Relaxed structures: Ta3In2S6

In Ta3In2S6, every In atom was replaced by Al, Sc, Y or Tl. Each began in the structure of Ta3In2S6, and the atoms and the lattice relaxed within its symmetry.

Ta3In2S6 (R32), relaxed in PBEsol (our DFT code):
{"group": "R32", "cell": {"a": 5.733, "c": 23.83}, "sites": [["In", "6c", 0, 0, 0.1581], ["S", "18f", 0.0008, 0.3353, 0.0652], ["Ta", "3a", 0, 0, 0], ["Ta", "6c", 0, 0, 0.3332]]}

Ta3In2S6 (R32), relaxed in r2SCAN (VASP):
{"group": "R32", "cell": {"a": 5.797, "c": 25.444}, "sites": [["In", "6c", 0, 0, 0.1424], ["S", "18f", 0.0007, 0.3357, 0.061], ["Ta", "3a", 0, 0, 0], ["Ta", "6c", 0, 0, 0.3332]]}

Ta3Sc2S6 (R32), relaxed in r2SCAN (VASP):
{"group": "R32", "cell": {"a": 5.768, "c": 20.137}, "sites": [["S", "18f", 0.0015, 0.3289, 0.5869], ["Sc", "6c", 0, 0, 0.1671], ["Ta", "3a", 0, 0, 0], ["Ta", "6c", 0, 0, 0.332]]}

Ta3Sc2S6 (R32), relaxed in HSE06 (our DFT code):
{"group": "R32", "cell": {"a": 5.728, "c": 20.08}, "sites": [["S", "18f", 0.0018, 0.328, 0.5866], ["Sc", "6c", 0, 0, 0.1672], ["Ta", "3a", 0, 0, 0], ["Ta", "6c", 0, 0, 0.3318]]}

Ta3Y2S6 (R32), relaxed in r2SCAN (VASP):
{"group": "R32", "cell": {"a": 5.847, "c": 21.097}, "sites": [["S", "18f", 0.002, 0.3274, 0.5915], ["Ta", "3a", 0, 0, 0], ["Ta", "6c", 0, 0, 0.3318], ["Y", "6c", 0, 0, 0.1671]]}

Ta3Y2S6 (R32), relaxed in HSE06 (our DFT code):
{"group": "R32", "cell": {"a": 5.806, "c": 21.081}, "sites": [["S", "18f", 0.0023, 0.3267, 0.5915], ["Ta", "3a", 0, 0, 0], ["Ta", "6c", 0, 0, 0.3316], ["Y", "6c", 0, 0, 0.1671]]}

Ta3Tl2S6 (R32), relaxed in r2SCAN (VASP):
{"group": "R32", "cell": {"a": 5.842, "c": 24.334}, "sites": [["S", "18f", 0.0001, 0.3319, 0.6035], ["Ta", "3a", 0, 0, 0], ["Ta", "6c", 0, 0, 0.3333], ["Tl", "6c", 0, 0, 0.1666]]}

Ta3Tl2S6 (R32), relaxed in HSE06 (our DFT code):
{"group": "R32", "cell": {"a": 5.823, "c": 24.321}, "sites": [["S", "18f", 0.0007, 0.3324, 0.6037], ["Ta", "3a", 0, 0, 0], ["Ta", "6c", 0, 0, 0.3333], ["Tl", "6c", 0, 0, 0.1705]]}

Ta3Y2S6 (R32), held on the lattice of Ta3In2S6, relaxed in PBEsol (our DFT code):
{"group": "R32", "cell": {"a": 5.733, "c": 23.804}, "sites": [["S", "18f", 0.0001, 0.333, 0.9316], ["Ta", "3a", 0, 0, 0], ["Ta", "6c", 0, 0, 0.3332], ["Y", "6c", 0, 0, 0.1674]]}
